Relaxed point defects in Al2SnO5 (Cmcm)

Each is one defect in a periodic cell, named by the atoms that it adds and removes. Nearby atoms may have rearranged, and its site needn't be the most stable one. Unless it was free, the lattice is the bulk crystal's, which may come from another functional.

One interstitial Ni atom (Al20NiO50Sn10, charge +4), loosely relaxed in r2SCAN:
81
Lattice="0 -9.5708 0 0 0 10.0575 -9.0923 -4.7854 0" pbc="T T T"
Ni -7.274 -4.786 0.008
O -7.273 -12.644 0.605
Al -7.273 -8.329 0.638
Al -3.638 -8.301 0.572
Al -0.11 -8.106 0.621
O -1.857 -7.816 0.65
O -9.089 -7.709 0.646
O -5.456 -7.71 0.645
Al -1.816 -3.512 0.569
Al -5.344 -3.32 0.621
O -3.599 -3.027 0.648
O -7.272 -10.086 1.063
O -3.677 -10.019 1.093
O -1.779 -5.232 1.09
O -8.794 -5.141 1.07
O -5.755 -5.143 1.072
O -9.086 -12.199 2.408
O -5.462 -12.2 2.409
Sn -3.617 -11.338 2.538
O -7.273 -7.503 2.469
O -3.651 -7.432 2.468
Sn -9.078 -6.596 2.541
Sn -5.467 -6.596 2.543
Sn -1.839 -6.552 2.536
O -1.803 -2.644 2.466
Sn -7.273 -11.335 2.577
O -7.273 -9.963 3.935
O -3.636 -9.972 3.931
O -5.443 -5.183 3.903
O -1.818 -5.187 3.931
O -0.014 -0.398 3.901
O -7.275 -12.542 4.346
O -1.814 -7.741 4.349
O -3.641 -2.955 4.35
O -9.085 -7.734 4.367
O -5.463 -7.734 4.369
Al -7.274 -8.27 4.513
Al -3.633 -8.276 4.518
Al -0.013 -8.272 4.527
Al -5.444 -3.485 4.528
Al -1.823 -3.491 4.517
Al -7.274 -10.872 5.544
Al -3.634 -10.87 5.549
Al -5.444 -6.086 5.537
Al -1.823 -6.084 5.548
Al -0.013 -1.301 5.536
O -9.083 -11.411 5.692
O -5.466 -11.411 5.692
O -7.274 -6.602 5.71
O -3.643 -6.616 5.718
O -1.813 -1.831 5.716
O -7.274 -9.181 6.122
O -3.639 -9.172 6.135
O -1.815 -4.387 6.134
O -0.006 -9.175 6.162
O -5.449 -4.389 6.163
Sn -9.077 -12.546 7.521
Sn -7.274 -7.808 7.48
Sn -3.618 -7.804 7.529
Sn -5.471 -2.974 7.523
Sn -1.837 -3.018 7.528
O -7.275 -11.636 7.597
O -1.801 -6.93 7.594
O -3.654 -2.143 7.594
O -9.082 -6.94 7.654
O -5.466 -6.942 7.654
O -8.788 -13.997 8.995
O -7.275 -9.051 8.999
O -3.682 -9.125 8.973
O -5.756 -4.428 8.997
O -1.768 -4.339 8.972
O -9.087 -11.432 9.419
O -5.461 -11.431 9.418
Al -7.274 -10.806 9.424
O -3.599 -6.535 9.399
Al -5.345 -6.25 9.442
O -1.853 -1.752 9.402
Al -0.107 -1.464 9.441
Al -3.638 -10.847 9.493
O -7.273 -6.499 9.47
Al -1.816 -6.059 9.49

One interstitial Ni atom (Al20NiO50Sn10), loosely relaxed in r2SCAN:
81
Lattice="0 -9.5708 0 0 0 10.0575 -9.0923 -4.7854 0" pbc="T T T"
Al -3.683 -8.241 0.548
Al -0.088 -8.191 0.497
Al -1.772 -3.456 0.549
Al -5.366 -3.405 0.497
O -7.273 -12.624 0.613
Al -7.274 -8.356 0.559
O -9.038 -7.725 0.616
O -5.509 -7.724 0.616
O -1.874 -7.727 0.656
O -3.581 -2.942 0.657
O -7.272 -10.085 1.066
O -3.65 -9.968 1.105
O -1.804 -5.183 1.105
O -5.401 -5.146 1.101
O -0.054 -0.36 1.102
Ni -7.273 -5.067 1.386
O -5.428 -12.221 2.455
Sn -7.271 -11.409 2.519
Sn -3.582 -11.349 2.513
O -3.723 -7.416 2.493
O -0.025 -7.434 2.454
Sn -8.926 -6.617 2.542
Sn -5.62 -6.617 2.541
Sn -1.873 -6.564 2.513
O -1.73 -2.63 2.492
O -7.273 -7.885 2.606
O -3.658 -9.982 3.925
O -5.357 -5.238 3.938
O -1.794 -5.197 3.926
O -0.099 -0.453 3.939
O -7.273 -10.093 3.97
O -7.274 -12.621 4.345
O -1.828 -7.756 4.334
O -3.626 -2.971 4.333
O -9.082 -7.776 4.434
O -5.463 -7.775 4.434
Al -7.272 -8.368 4.497
Al -3.65 -8.265 4.497
Al -0.018 -8.311 4.484
Al -5.437 -3.524 4.482
Al -1.804 -3.48 4.496
Al -7.273 -10.918 5.589
Al -3.637 -10.871 5.55
Al -5.442 -6.117 5.566
Al -1.817 -6.086 5.551
Al -0.013 -1.331 5.568
O -5.454 -11.418 5.688
O -7.274 -6.597 5.7
O -3.614 -6.616 5.688
O 0 -6.633 5.689
O -1.84 -1.831 5.688
O -3.617 -9.163 6.132
O -0.01 -9.174 6.13
O -5.445 -4.389 6.127
O -1.837 -4.377 6.132
O -7.273 -9.192 6.152
Sn -7.271 -7.775 7.526
Sn -3.626 -7.786 7.536
Sn -0.017 -7.794 7.524
O -5.437 -6.914 7.53
Sn -5.439 -3.008 7.523
Sn -1.833 -3.001 7.536
O -0.018 -2.131 7.528
O -7.275 -11.713 7.562
O -1.818 -6.891 7.556
O -3.638 -2.105 7.556
O -7.275 -9.153 8.95
O -3.658 -9.132 8.965
O -0.072 -9.139 8.95
O -5.383 -4.354 8.95
O -1.796 -4.347 8.965
O -7.275 -6.524 9.288
O -5.444 -11.389 9.405
O -3.647 -6.579 9.398
O -0.011 -6.604 9.405
O -1.808 -1.794 9.397
Al -7.273 -10.888 9.472
Al -3.615 -10.845 9.524
Al -5.448 -6.086 9.477
Al -1.84 -6.06 9.525
Al -0.008 -1.299 9.478

One interstitial Ni atom (Al20NiO50Sn10, charge -2), loosely relaxed in r2SCAN:
81
Lattice="0 -9.5708 0 0 0 10.0575 -9.0923 -4.7854 0" pbc="T T T"
Al -9.02 -13.003 0.532
Al -7.429 -8.22 0.509
Al -1.931 -3.427 0.531
O -3.707 -2.927 0.501
O -7.221 -12.501 0.575
Al -3.515 -8.287 0.56
O -1.739 -7.654 0.621
O -0.115 -2.879 0.639
Al -5.444 -3.596 0.697
O -5.462 -8.006 0.79
O -3.049 -9.961 1.006
O -7.649 -9.911 1.061
O -5.452 -5.375 1.055
O -9.042 -5.153 1.098
O -1.867 -5.146 1.096
Ni -5.684 -9.767 1.734
O -9.005 -12.208 2.52
Sn -3.883 -11.086 2.51
O -7.379 -7.409 2.501
O -3.558 -7.446 2.467
Sn -5.463 -6.714 2.523
Sn -1.746 -6.524 2.504
O -1.99 -2.599 2.534
Sn -0.141 -1.74 2.513
Sn -7.098 -11.363 2.585
O -5.439 -3.239 2.552
O -9.076 -5.153 3.923
O -1.881 -5.152 3.911
O -7.616 -9.994 4
O -5.432 -5.354 3.965
O -3.262 -9.962 4.05
O -5.457 -7.879 4.35
O -1.791 -7.68 4.378
Al -5.424 -3.594 4.395
O -0.068 -2.909 4.36
Al -9.063 -13.01 4.497
O -7.247 -12.532 4.458
Al -7.353 -8.292 4.475
Al -3.587 -8.287 4.537
Al -1.906 -3.419 4.463
O -3.683 -2.935 4.524
Al -1.826 -6.052 5.527
Al -0.01 -1.277 5.54
Al -7.299 -10.87 5.596
Al -3.626 -10.885 5.608
Al -5.465 -6.09 5.602
O -5.475 -11.245 5.736
O -7.278 -6.609 5.665
O -3.646 -6.605 5.701
O -0.044 -6.587 5.729
O -1.783 -1.787 5.755
O -7.3 -9.128 6.139
O -0.009 -9.141 6.132
O -5.48 -4.353 6.13
O -1.808 -4.355 6.115
O -3.653 -9.133 6.186
O -7.314 -11.69 7.483
Sn -7.276 -7.77 7.53
Sn -0.025 -7.757 7.542
Sn -1.796 -2.979 7.529
Sn -5.466 -2.918 7.531
O -3.619 -2.13 7.488
Sn -3.65 -7.759 7.571
O -9.051 -6.871 7.567
O -1.85 -6.88 7.601
O -5.474 -6.833 7.552
O -7.329 -9.114 8.942
O -1.834 -4.355 8.948
O -9.076 -13.919 8.953
O -3.663 -9.12 8.965
O -5.49 -4.304 8.975
O -5.468 -11.191 9.24
O -9.078 -11.351 9.347
O -1.816 -1.787 9.284
O -7.253 -6.615 9.447
O -3.682 -6.604 9.428
Al -5.464 -6.023 9.431
Al -3.619 -10.856 9.517
Al -7.278 -10.84 9.538
Al -1.803 -6.06 9.527
Al -0.032 -1.269 9.525

One interstitial Ni atom (Al20NiO50Sn10, charge -1, atomic moments summing to 1 μB), loosely relaxed in r2SCAN:
81
Lattice="0 -9.5708 0 0 0 10.0575 -9.0923 -4.7854 0" pbc="T T T"
Al -9.057 -13.021 0.522
O -7.246 -12.545 0.543
Al -7.319 -8.303 0.532
Al -3.597 -8.304 0.53
Al -5.457 -3.611 0.541
Al -1.857 -3.45 0.52
O -3.668 -2.973 0.541
O -5.457 -7.871 0.668
O -1.788 -7.717 0.673
O -0.034 -2.93 0.672
O -7.511 -10.003 1.039
O -3.403 -10.003 1.04
O -5.457 -5.355 1.012
O -9.06 -5.169 1.095
O -1.854 -5.169 1.094
Sn -7.023 -11.34 2.449
Sn -3.89 -11.34 2.449
O -5.455 -3.27 2.432
O -8.959 -12.178 2.517
O -7.334 -7.419 2.539
O -3.579 -7.42 2.543
Sn -5.455 -6.671 2.477
Sn -1.725 -6.54 2.506
O -1.955 -2.608 2.52
Sn -0.097 -1.755 2.506
Ni -5.457 -9.824 3.528
O -7.451 -9.909 3.942
O -3.464 -9.91 3.941
O -9.065 -5.156 3.909
O -1.847 -5.156 3.909
O -5.458 -5.371 3.952
O -5.458 -7.909 4.347
O -7.19 -12.495 4.438
O -1.743 -7.688 4.361
Al -5.457 -3.626 4.357
O -3.724 -2.923 4.439
O -0.079 -2.901 4.362
Al -9.011 -12.996 4.462
Al -7.387 -8.196 4.51
Al -3.528 -8.196 4.509
Al -1.903 -3.424 4.462
Al -1.794 -6.047 5.543
Al -0.029 -1.262 5.543
Al -7.279 -10.84 5.57
Al -3.636 -10.84 5.57
Al -5.457 -6.073 5.623
O -9.078 -11.354 5.686
O -7.269 -6.596 5.653
O -3.645 -6.596 5.652
O -1.838 -1.781 5.687
O -5.457 -11.183 5.847
O -9.068 -13.906 6.104
O -7.371 -9.113 6.133
O -3.544 -9.112 6.131
O -5.457 -4.329 6.094
O -1.849 -4.335 6.105
Sn -7.293 -7.772 7.543
Sn -3.624 -7.772 7.542
Sn -0.021 -7.771 7.529
O -9.086 -6.866 7.483
O -5.458 -6.888 7.516
O -1.828 -6.867 7.484
Sn -1.799 -2.985 7.529
Sn -5.46 -2.943 7.525
O -7.308 -11.692 7.565
O -3.609 -2.122 7.567
O -7.293 -9.146 8.932
O -3.625 -9.146 8.932
O -0.028 -9.145 8.941
O -5.457 -4.378 8.904
O -1.795 -4.359 8.94
O -5.457 -11.317 9.346
O -7.282 -6.615 9.378
O -3.632 -6.616 9.378
O -0.035 -6.602 9.363
Al -5.457 -6.115 9.442
O -1.787 -1.816 9.362
Al -7.293 -10.884 9.486
Al -3.622 -10.883 9.486
Al -1.817 -6.061 9.534
Al -0.006 -1.275 9.535

One interstitial Ni atom (Al20NiO50Sn10, charge +1, atomic moments summing to 1 μB), loosely relaxed in r2SCAN:
81
Lattice="0 -9.5708 0 0 0 10.0575 -9.0923 -4.7854 0" pbc="T T T"
Al -3.638 -8.254 0.533
Al -0.081 -8.181 0.499
Al -1.807 -3.469 0.535
Al -5.364 -3.396 0.498
Al -7.269 -8.266 0.556
O -1.851 -7.713 0.631
O -3.595 -2.928 0.633
O -5.445 -7.723 0.654
O 0 -2.938 0.654
O -7.268 -12.654 0.751
O -7.268 -10.016 1.052
O -3.623 -9.966 1.099
O -5.341 -5.163 1.084
O -1.822 -5.181 1.099
Ni -7.271 -5.135 1.064
O -0.109 -0.377 1.084
O -5.42 -12.202 2.49
Sn -7.268 -11.358 2.494
Sn -3.607 -11.322 2.521
O -3.638 -7.442 2.516
O -0.024 -7.416 2.485
Sn -9.062 -6.604 2.517
Sn -5.476 -6.605 2.517
Sn -1.838 -6.536 2.522
O -1.806 -2.656 2.513
O -7.269 -7.617 2.557
O -7.269 -10.002 3.909
O -3.618 -9.969 3.941
O -5.426 -5.195 3.892
O -1.824 -5.184 3.941
O -0.02 -0.409 3.894
O -7.27 -12.55 4.32
O -5.444 -7.739 4.387
O -1.822 -7.729 4.385
O -0.001 -2.953 4.388
O -3.622 -2.944 4.384
Al -7.268 -8.29 4.465
Al -3.627 -8.259 4.506
Al -0.003 -8.257 4.469
Al -5.442 -3.471 4.466
Al -1.817 -3.473 4.506
Al -7.268 -10.869 5.53
Al -9.086 -6.067 5.526
Al -5.451 -6.067 5.525
Al -3.635 -10.858 5.571
Al -1.809 -6.073 5.572
O -9.07 -11.384 5.675
O -5.466 -11.384 5.674
O -7.268 -6.591 5.678
O -3.644 -6.577 5.722
O -1.801 -1.791 5.723
O -9.061 -13.931 6.106
O -7.269 -9.157 6.105
O -3.645 -9.138 6.14
O -5.476 -4.361 6.104
O -1.799 -4.352 6.14
Sn -9.084 -12.561 7.513
Sn -7.269 -7.774 7.486
Sn -3.626 -7.757 7.54
O -1.793 -6.889 7.54
Sn -5.454 -2.99 7.512
Sn -1.819 -2.972 7.541
O -3.651 -2.103 7.541
O -7.269 -11.657 7.57
O -9.061 -6.885 7.616
O -5.477 -6.885 7.616
O -7.27 -9.071 8.948
O -0.009 -9.122 8.947
O -5.436 -4.337 8.947
O -3.668 -9.126 8.955
O -1.777 -4.341 8.956
O -9.06 -11.376 9.424
O -5.476 -11.376 9.423
Al -7.268 -10.798 9.441
O -3.612 -6.562 9.362
O -1.833 -1.776 9.361
Al -3.637 -10.841 9.516
O -7.269 -6.495 9.542
Al -5.389 -6.082 9.452
Al -1.809 -6.056 9.516
Al -0.057 -1.295 9.452

One interstitial Ni atom (Al20NiO50Sn10, charge +3, atomic moments summing to 1 μB), loosely relaxed in r2SCAN:
81
Lattice="0 -9.5708 0 0 0 10.0575 -9.0923 -4.7854 0" pbc="T T T"
Ni -7.274 -4.786 0.006
O -7.273 -12.65 0.609
Al -7.273 -8.318 0.624
Al -3.643 -8.296 0.563
Al -0.126 -8.15 0.601
O -5.454 -7.722 0.636
Al -1.811 -3.51 0.562
Al -5.328 -3.364 0.601
O 0.001 -2.937 0.636
O -1.867 -7.795 0.662
O -3.588 -3.007 0.661
O -7.273 -10.076 1.068
O -3.666 -10.011 1.098
O -8.917 -5.172 1.074
O -5.632 -5.171 1.074
O -1.789 -5.226 1.097
O -9.088 -12.21 2.41
O -5.459 -12.21 2.409
Sn -3.62 -11.343 2.536
O -7.273 -7.482 2.463
O -3.654 -7.439 2.49
Sn -9.084 -6.578 2.529
Sn -5.462 -6.577 2.529
Sn -1.836 -6.558 2.535
O -1.8 -2.654 2.489
Sn -7.273 -11.346 2.568
O -7.273 -9.969 3.933
O -3.641 -9.976 3.932
O -5.453 -5.185 3.91
O -1.814 -5.192 3.932
O -0.003 -0.4 3.909
O -7.275 -12.543 4.344
O -9.081 -7.734 4.366
O -5.467 -7.733 4.366
O -1.813 -7.745 4.355
O -3.643 -2.96 4.355
Al -7.274 -8.271 4.509
Al -3.638 -8.272 4.51
Al -0.008 -8.274 4.528
Al -5.448 -3.487 4.528
Al -1.818 -3.488 4.51
Al -5.448 -6.083 5.536
Al -0.008 -1.299 5.535
Al -7.274 -10.871 5.551
Al -3.638 -10.871 5.555
Al -1.818 -6.086 5.556
O -9.079 -11.41 5.696
O -5.469 -11.409 5.696
O -7.274 -6.6 5.713
O -3.644 -6.611 5.711
O -1.812 -1.826 5.71
O -7.275 -9.174 6.127
O -3.643 -9.166 6.133
O -1.813 -4.381 6.133
O 0.001 -9.172 6.154
O -5.457 -4.386 6.154
Sn -9.082 -12.566 7.535
Sn -7.274 -7.796 7.491
Sn -3.621 -7.798 7.529
Sn -5.465 -2.993 7.535
Sn -1.834 -3.013 7.528
O -7.275 -11.657 7.601
O -1.799 -6.921 7.573
O -3.655 -2.134 7.572
O -9.086 -6.931 7.653
O -5.462 -6.932 7.653
O -8.912 -13.97 8.99
O -7.275 -9.064 8.993
O -3.669 -9.131 8.966
O -5.632 -4.399 8.991
O -1.784 -4.346 8.965
O -9.09 -11.42 9.428
O -5.457 -11.419 9.427
Al -7.273 -10.821 9.438
O -3.588 -6.559 9.394
O -1.865 -1.775 9.395
Al -3.644 -10.847 9.502
O -7.273 -6.492 9.46
Al -5.328 -6.206 9.461
Al -1.81 -6.062 9.5
Al -0.125 -1.421 9.461

One interstitial Co atom (Al20CoO50Sn10, charge +3), loosely relaxed in r2SCAN:
81
Lattice="0 -9.5708 0 0 0 10.0575 -9.0923 -4.7854 0" pbc="T T T"
Co -7.274 -4.786 0.005
O -7.273 -12.605 0.625
Al -7.273 -8.309 0.603
Al -3.638 -8.292 0.562
Al -0.1 -8.136 0.61
O -5.45 -7.721 0.641
Al -1.816 -3.506 0.561
Al -5.355 -3.349 0.61
O -0.004 -2.936 0.64
O -1.854 -7.803 0.656
O -3.601 -3.017 0.656
O -7.273 -10.055 1.076
O -3.661 -10.01 1.096
O -8.836 -5.16 1.069
O -5.711 -5.161 1.069
O -1.794 -5.225 1.095
O -5.454 -12.207 2.426
O -0.001 -7.421 2.426
Sn -3.618 -11.339 2.534
O -7.273 -7.488 2.469
O -3.652 -7.43 2.48
Sn -9.078 -6.581 2.526
Sn -5.467 -6.581 2.526
Sn -1.839 -6.554 2.534
O -1.802 -2.643 2.478
Sn -7.273 -11.341 2.558
O -7.274 -9.971 3.933
O -3.641 -9.973 3.933
O -5.442 -5.185 3.907
O -1.813 -5.188 3.932
O -0.014 -0.401 3.907
O -7.275 -12.544 4.344
O -9.084 -7.734 4.367
O -5.464 -7.733 4.367
O -1.816 -7.742 4.355
O -3.639 -2.957 4.354
Al -7.274 -8.272 4.508
Al -3.638 -8.271 4.513
Al -0.01 -8.272 4.523
Al -5.447 -3.485 4.523
Al -1.818 -3.486 4.513
Al -7.274 -10.87 5.549
Al -5.446 -6.084 5.539
Al -0.01 -1.3 5.539
Al -3.638 -10.872 5.553
Al -1.817 -6.087 5.552
O -9.082 -11.409 5.695
O -5.466 -11.409 5.694
O -7.274 -6.599 5.713
O -3.64 -6.614 5.712
O -1.816 -1.828 5.712
O -7.274 -9.171 6.124
O -3.643 -9.169 6.133
O -1.813 -4.384 6.133
O -0.01 -9.171 6.155
O -5.445 -4.385 6.156
Sn -9.077 -12.562 7.537
Sn -7.273 -7.801 7.501
Sn -3.619 -7.802 7.531
Sn -5.472 -2.989 7.537
Sn -1.836 -3.016 7.53
O -7.275 -11.651 7.597
O -9.09 -6.934 7.636
O -5.457 -6.933 7.636
O -1.8 -6.931 7.585
O -3.654 -2.145 7.584
O -8.833 -13.982 8.994
O -7.274 -9.086 8.985
O -3.665 -9.132 8.968
O -5.713 -4.411 8.995
O -1.789 -4.347 8.967
O -5.452 -11.421 9.424
O -3.601 -6.551 9.401
O -0.002 -6.636 9.425
O -7.273 -6.539 9.444
O -1.853 -1.767 9.402
Al -3.639 -10.852 9.502
Al -7.273 -10.831 9.458
Al -5.355 -6.221 9.454
Al -1.815 -6.066 9.501
Al -0.099 -1.437 9.453

One interstitial Co atom (Al20CoO50Sn10, charge +1, atomic moments summing to 2 μB), loosely relaxed in r2SCAN:
81
Lattice="0 -9.5708 0 0 0 10.0575 -9.0923 -4.7854 0" pbc="T T T"
Al -7.274 -8.232 0.517
Al -3.623 -8.232 0.518
Al -0.009 -8.249 0.511
Al -5.448 -3.495 0.516
Al -1.794 -3.464 0.511
O -7.271 -12.513 0.637
O -5.448 -7.731 0.626
O -3.625 -2.942 0.639
O -9.081 -7.742 0.651
O -1.814 -7.743 0.654
O -9.082 -5.178 1.087
O -5.448 -5.202 1.066
O -1.812 -5.178 1.087
O -7.115 -9.957 1.156
O -3.785 -9.957 1.159
O -9.09 -12.227 2.504
Sn -7.247 -11.445 2.511
Sn -3.647 -11.447 2.513
O -7.272 -7.404 2.489
O -3.624 -7.403 2.488
Sn -9.091 -6.541 2.503
Sn -5.448 -6.523 2.501
Sn -1.804 -6.541 2.503
O -5.448 -2.871 2.491
O -1.804 -2.656 2.504
Co -5.443 -9.491 2.727
O -7.206 -9.967 3.889
O -3.684 -9.967 3.89
O -9.081 -5.187 3.925
O -1.812 -5.187 3.925
O -5.448 -5.241 3.975
O -5.447 -7.886 4.248
O -7.261 -12.531 4.365
O -9.086 -7.742 4.368
O -1.809 -7.742 4.366
O -3.633 -2.962 4.365
Al 0 -8.257 4.501
Al -7.298 -8.237 4.52
Al -3.597 -8.237 4.521
Al -5.447 -3.506 4.488
Al -1.802 -3.472 4.502
Al -7.256 -10.868 5.565
Al -3.638 -10.868 5.566
Al -9.086 -6.074 5.558
Al -1.808 -6.074 5.558
Al -5.448 -6.046 5.636
O -9.076 -11.369 5.659
O -5.447 -11.365 5.679
O -7.235 -6.618 5.663
O -3.66 -6.618 5.663
O -1.819 -1.798 5.66
O -9.066 -13.926 6.126
O -7.29 -9.152 6.125
O -3.604 -9.152 6.126
O -1.829 -4.356 6.127
O -5.448 -4.335 6.14
Sn -9.08 -12.548 7.53
O -7.269 -11.667 7.528
Sn -7.277 -7.79 7.548
Sn -3.619 -7.791 7.549
O -9.086 -6.887 7.508
O -5.448 -6.91 7.529
O -1.809 -6.888 7.508
Sn -5.448 -2.962 7.544
Sn -1.814 -2.977 7.531
O -3.625 -2.096 7.528
O 0.001 -9.13 8.941
O -5.447 -4.356 8.937
O -1.804 -4.344 8.942
O -7.298 -9.151 8.972
O -3.598 -9.152 8.974
O -9.083 -11.361 9.408
O -5.448 -11.374 9.385
O -7.274 -6.59 9.372
O -3.622 -6.59 9.373
O -1.814 -1.789 9.409
Al -7.252 -10.861 9.534
Al -3.644 -10.863 9.534
Al -9.089 -6.059 9.511
Al -5.448 -6.079 9.493
Al -1.807 -6.059 9.512

One interstitial Co atom (Al20CoO50Sn10, charge -1, atomic moments summing to 1.9 μB), loosely relaxed in r2SCAN:
81
Lattice="0 -9.5708 0 0 0 10.0575 -9.0923 -4.7854 0" pbc="T T T"
Al -7.404 -8.211 0.516
Al -3.513 -8.217 0.5
Al -9.011 -12.996 0.563
O -7.192 -12.502 0.572
Al -1.905 -3.428 0.557
O -3.72 -2.93 0.571
O -0.084 -2.888 0.646
O -5.449 -7.972 0.739
O -1.747 -7.675 0.653
Al -5.456 -3.637 0.711
O -7.545 -9.918 1.071
O -3.371 -9.918 1.066
O -5.451 -5.392 1.064
O -9.062 -5.154 1.111
O -1.859 -5.155 1.11
Co -5.456 -9.883 1.464
O -8.973 -12.192 2.483
O -7.345 -7.422 2.479
O -3.572 -7.424 2.523
Sn -1.725 -6.534 2.518
O -1.94 -2.623 2.494
Sn -0.098 -1.748 2.517
Sn -7.06 -11.338 2.57
Sn -3.854 -11.341 2.567
Sn -5.458 -6.678 2.553
O -5.452 -3.291 2.59
O -9.061 -5.167 3.933
O -1.847 -5.166 3.932
O -7.55 -10.001 3.984
O -3.367 -10.001 3.978
O -5.464 -5.365 4.024
O -5.466 -7.922 4.295
O -1.773 -7.709 4.366
O -0.04 -2.922 4.363
Al -9.055 -13.024 4.515
O -7.25 -12.536 4.472
Al -7.325 -8.304 4.488
Al -3.59 -8.298 4.469
Al -5.457 -3.612 4.46
Al -1.858 -3.451 4.51
O -3.665 -2.964 4.476
Al -1.814 -6.062 5.546
Al -0.005 -1.277 5.548
Al -7.29 -10.878 5.593
Al -3.625 -10.877 5.589
O -5.458 -11.297 5.731
O -7.271 -6.615 5.7
O -3.644 -6.612 5.691
O -0.03 -6.596 5.739
Al -5.459 -6.083 5.662
O -1.789 -1.81 5.735
O -7.277 -9.143 6.144
O -3.639 -9.139 6.131
O -0.014 -9.147 6.146
O -1.806 -4.36 6.142
O -5.458 -4.352 6.179
O -7.296 -11.68 7.528
Sn -7.291 -7.772 7.536
Sn -3.624 -7.773 7.525
O -3.619 -2.109 7.523
Sn -0.018 -7.767 7.557
O -9.08 -6.869 7.601
O -5.457 -6.864 7.556
O -1.835 -6.869 7.599
Sn -1.804 -2.981 7.554
Sn -5.457 -2.919 7.568
O -7.364 -9.111 8.948
O -3.552 -9.113 8.936
O -9.071 -13.911 8.976
O -5.456 -4.303 8.994
O -1.847 -4.341 8.972
O -5.457 -11.112 9.297
O -9.086 -11.359 9.379
O -7.25 -6.604 9.432
O -3.662 -6.605 9.427
Al -5.456 -6.048 9.438
O -1.832 -1.787 9.373
Al -7.3 -10.839 9.518
Al -3.616 -10.84 9.515
Al -1.802 -6.051 9.533
Al -0.024 -1.265 9.535

One interstitial Co atom (Al20CoO50Sn10, atomic moments summing to 1.1 μB), loosely relaxed in r2SCAN:
81
Lattice="0 -9.5708 0 0 0 10.0575 -9.0923 -4.7854 0" pbc="T T T"
Al -9.063 -13.023 0.507
Al -7.294 -8.29 0.527
Al -3.601 -8.29 0.527
Al -5.447 -3.575 0.509
Al -1.832 -3.452 0.507
O -7.248 -12.533 0.565
O -3.647 -2.962 0.564
O -5.447 -7.841 0.671
O -1.791 -7.728 0.675
O -0.011 -2.942 0.674
O -5.448 -5.306 1.01
O -7.384 -10 1.066
O -3.514 -10 1.066
O -9.06 -5.169 1.085
O -1.835 -5.169 1.084
O -5.448 -3.161 2.409
O -8.986 -12.182 2.529
Sn -7.084 -11.384 2.468
Sn -3.811 -11.384 2.468
O -7.301 -7.418 2.541
O -3.595 -7.417 2.54
Sn -5.449 -6.625 2.467
Sn -1.748 -6.537 2.5
O -1.908 -2.611 2.528
Sn -0.054 -1.752 2.5
Co -5.446 -9.87 3.671
O -7.398 -9.908 3.921
O -3.494 -9.909 3.921
O -5.446 -5.325 3.941
O -9.057 -5.155 3.905
O -1.837 -5.154 3.905
O -1.751 -7.693 4.35
O -7.195 -12.489 4.413
O -5.446 -7.884 4.366
Al -5.448 -3.591 4.369
O -3.701 -2.917 4.413
O -0.052 -2.908 4.352
Al -9.028 -12.996 4.458
Al -7.371 -8.176 4.516
Al -3.523 -8.177 4.516
Al -1.867 -3.425 4.459
Al -1.792 -6.039 5.541
Al -0.012 -1.254 5.541
Al -7.297 -10.839 5.587
Al -3.599 -10.839 5.586
Al -5.448 -6.07 5.609
O -9.078 -11.348 5.667
O -7.262 -6.583 5.656
O -3.632 -6.583 5.655
O -1.817 -1.778 5.667
O -5.448 -11.15 5.752
O -9.062 -13.899 6.099
O -7.377 -9.109 6.123
O -3.521 -9.109 6.122
O -5.448 -4.31 6.082
O -1.833 -4.327 6.099
O -7.288 -11.671 7.527
Sn -7.287 -7.766 7.543
Sn -3.607 -7.765 7.543
Sn -0.006 -7.765 7.524
O -9.085 -6.859 7.49
O -5.447 -6.888 7.509
O -1.81 -6.858 7.49
Sn -1.797 -2.979 7.524
Sn -5.447 -2.938 7.51
O -3.608 -2.101 7.527
O -7.288 -9.146 8.938
O -3.605 -9.146 8.937
O -0.015 -9.14 8.933
O -5.447 -4.367 8.889
O -1.787 -4.355 8.933
O -5.447 -11.337 9.342
O -7.27 -6.609 9.376
O -3.625 -6.609 9.376
O -0.015 -6.594 9.37
Al -5.448 -6.099 9.444
O -1.787 -1.809 9.37
Al -7.276 -10.876 9.491
Al -3.619 -10.876 9.491
Al -9.087 -6.058 9.523
Al -1.807 -6.058 9.522
